Relaxed structures: P42/mmc PtS(001) on Fm-3m MgO(100)

4 cells of PtS(001) on 5 of MgO(100), with [010] along [01-3]; the film is strained by −4.8% and −4.8% in the plane and +4.6% along its normal. The learned potential PET-MAD placed the film on the substrate, for up to three pairs of terminations. DFT then relaxed up to 6 Å on each side of the interface, with the rest of the substrate held and the rest of the film rigid, and the same atoms of each slab alone.

The interface (45 Mg, 45 O, 32 Pt and 32 S atoms), relaxed in r2SCAN+rVV10:
154
Lattice="2.9591 5.9181 0 -5.9181 2.9591 0 0 0 57.6" pbc="T T F"
O -1.482 1.479 6.643
O -4.441 4.438 6.643
O -1.482 4.438 6.643
O 1.477 4.438 6.643
O -1.482 7.397 6.643
Mg -2.962 2.959 6.659
Mg -0.003 2.959 6.659
Mg -2.962 5.918 6.659
Mg -0.003 5.918 6.659
Mg 2.956 5.918 6.659
Mg -1.482 1.479 8.747
Mg -4.441 4.439 8.747
Mg -1.482 4.439 8.747
Mg 1.477 4.439 8.747
Mg -1.482 7.397 8.747
O -2.962 2.958 8.766
O -0.003 2.959 8.766
O -2.962 5.918 8.766
O -0.003 5.918 8.766
O 2.956 5.918 8.766
Mg -2.961 2.959 10.842
Mg -0.002 2.959 10.842
Mg -2.961 5.918 10.842
Mg -0.002 5.918 10.842
Mg 2.957 5.918 10.842
O -1.481 1.479 10.859
O -4.44 4.438 10.859
O -1.481 4.438 10.859
O 1.478 4.438 10.859
O -1.481 7.397 10.859
O 0 0 12.942
Mg -1.48 1.48 12.942
O -2.959 2.959 12.942
O 0 2.959 12.942
Mg -4.439 4.439 12.942
Mg -1.48 4.439 12.942
Mg 1.48 4.439 12.942
O -2.959 5.918 12.942
O 0 5.918 12.942
Mg -1.48 7.398 12.942
Mg 0 0 15.034
O -1.48 1.48 15.034
Mg -2.959 2.959 15.034
Mg 0 2.959 15.034
O -4.439 4.439 15.034
O -1.48 4.439 15.034
O 1.48 4.439 15.034
Mg -2.959 5.918 15.034
Mg 0 5.918 15.034
O -1.48 7.398 15.034
O 0 0 17.127
Mg -1.48 1.48 17.127
O -2.959 2.959 17.127
O 0 2.959 17.127
Mg -4.439 4.439 17.127
Mg -1.48 4.439 17.127
Mg 1.48 4.439 17.127
O -2.959 5.918 17.127
O 0 5.918 17.127
Mg -1.48 7.398 17.127
O -1.479 1.48 19.226
Mg -5.917 2.959 19.226
Mg -2.96 2.96 19.225
Mg 0.001 2.96 19.226
O -4.439 4.439 19.226
O -1.479 4.439 19.226
O 1.48 4.439 19.226
Mg -2.959 5.918 19.226
Mg 0 5.918 19.226
O -1.479 7.397 19.226
Mg -1.479 1.48 21.324
O -5.915 2.958 21.323
O -2.962 2.961 21.322
O 0.002 2.96 21.325
Mg -4.439 4.441 21.33
Mg -1.478 4.44 21.329
Mg 1.48 4.439 21.329
O -2.959 5.919 21.323
O 0 5.918 21.325
Mg -1.478 7.396 21.33
O -1.478 1.481 23.417
Mg -5.915 2.959 23.407
Mg -2.961 2.961 23.406
Mg 0 2.96 23.423
O -1.488 4.448 23.438
O 1.49 4.431 23.44
Mg -2.958 5.919 23.415
Mg 0.002 5.919 23.422
O -4.438 4.436 23.46
O -1.479 7.402 23.459
S -0.645 2.927 26.144
S 0.621 5.974 26.144
Pt -0.307 0.899 27.482
Pt -2.675 2.085 27.481
Pt 1.179 3.877 27.49
Pt -1.201 5.024 27.489
S 0.777 2.213 28.938
S -0.801 6.689 28.938
S -2.282 3.725 28.955
S 2.258 5.177 28.955
Pt -0.752 2.969 30.516
Pt -3.715 4.446 30.543
Pt 0.73 5.935 30.516
Pt -2.226 7.417 30.543
S 0.728 2.232 32.135
S -2.231 3.712 32.135
S 2.208 5.191 32.135
S -0.751 6.671 32.135
Pt -0.011 0.753 33.736
Pt -2.97 2.232 33.736
Pt 1.469 3.712 33.736
Pt -1.49 5.191 33.736
S 0.728 2.232 35.337
S -2.231 3.712 35.337
S 2.208 5.191 35.337
S -0.751 6.671 35.337
Pt -0.751 2.97 36.938
Pt -3.71 4.449 36.938
Pt 0.729 5.929 36.938
Pt -2.23 7.409 36.938
S 0.728 2.232 38.539
S -2.231 3.712 38.539
S 2.208 5.191 38.539
S -0.751 6.671 38.539
Pt -0.011 0.753 40.14
Pt -2.97 2.232 40.14
Pt 1.469 3.712 40.14
Pt -1.49 5.191 40.14
S 0.728 2.232 41.741
S -2.231 3.712 41.741
S 2.208 5.191 41.741
S -0.751 6.671 41.741
Pt -0.751 2.97 43.341
Pt -3.71 4.449 43.341
Pt 0.729 5.929 43.341
Pt -2.23 7.409 43.341
S 0.728 2.232 44.942
S -2.231 3.712 44.942
S 2.208 5.191 44.942
S -0.751 6.671 44.942
Pt -0.017 0.754 46.55
Pt -2.976 2.233 46.55
Pt 1.465 3.712 46.528
Pt -1.494 5.192 46.528
S 0.743 2.279 48.14
S -2.215 3.759 48.139
S 2.179 5.15 48.141
S -0.78 6.628 48.141
Pt -0.914 2.663 49.608
Pt -3.872 4.143 49.609
Pt 0.881 6.247 49.612
Pt -2.078 7.727 49.612
S -0.014 0.758 50.991
S -2.973 2.238 50.991

The strained slab of P42/mmc PtS(001) alone (32 Pt and 32 S atoms), relaxed in r2SCAN+rVV10:
64
Lattice="2.9591 5.9181 0 -5.9181 2.9591 0 0 0 38.4" pbc="T T F"
S -0.751 2.977 6.784
S 0.728 5.936 6.784
Pt -0.315 0.909 8.152
Pt -2.667 2.086 8.152
Pt 1.165 3.868 8.152
Pt -1.187 5.045 8.152
S 0.773 2.215 9.606
S -2.276 3.739 9.606
S 2.253 5.174 9.606
S -0.796 6.698 9.606
Pt -0.752 2.977 11.175
Pt -3.711 4.456 11.2
Pt 0.728 5.935 11.175
Pt -2.231 7.415 11.2
S 0.728 2.237 12.796
S -2.231 3.716 12.796
S 2.208 5.196 12.796
S -0.751 6.676 12.796
Pt -0.011 0.757 14.397
Pt -2.97 2.237 14.397
Pt 1.469 3.716 14.397
Pt -1.49 5.196 14.397
S 0.728 2.237 15.998
S -2.231 3.716 15.998
S 2.208 5.196 15.998
S -0.751 6.676 15.998
Pt -0.751 2.974 17.598
Pt -3.71 4.454 17.598
Pt 0.729 5.934 17.598
Pt -2.23 7.413 17.598
S 0.728 2.237 19.199
S -2.231 3.716 19.199
S 2.208 5.196 19.199
S -0.751 6.676 19.199
Pt -0.011 0.757 20.8
Pt -2.97 2.237 20.8
Pt 1.469 3.716 20.8
Pt -1.49 5.196 20.8
S 0.728 2.237 22.401
S -2.231 3.716 22.401
S 2.208 5.196 22.401
S -0.751 6.676 22.401
Pt -0.751 2.974 24.002
Pt -3.71 4.454 24.002
Pt 0.729 5.934 24.002
Pt -2.23 7.413 24.002
S 0.728 2.237 25.602
S -2.231 3.716 25.602
S 2.208 5.196 25.602
S -0.751 6.676 25.602
Pt -0.017 0.759 27.21
Pt -2.976 2.238 27.21
Pt 1.465 3.717 27.188
Pt -1.494 5.196 27.188
S 0.743 2.284 28.8
S -2.215 3.763 28.799
S 2.179 5.155 28.802
S -0.78 6.633 28.801
Pt -0.914 2.667 30.269
Pt -3.872 4.147 30.27
Pt 0.881 6.251 30.273
Pt -2.078 7.731 30.272
S -0.014 0.762 31.651
S -2.973 2.243 31.652
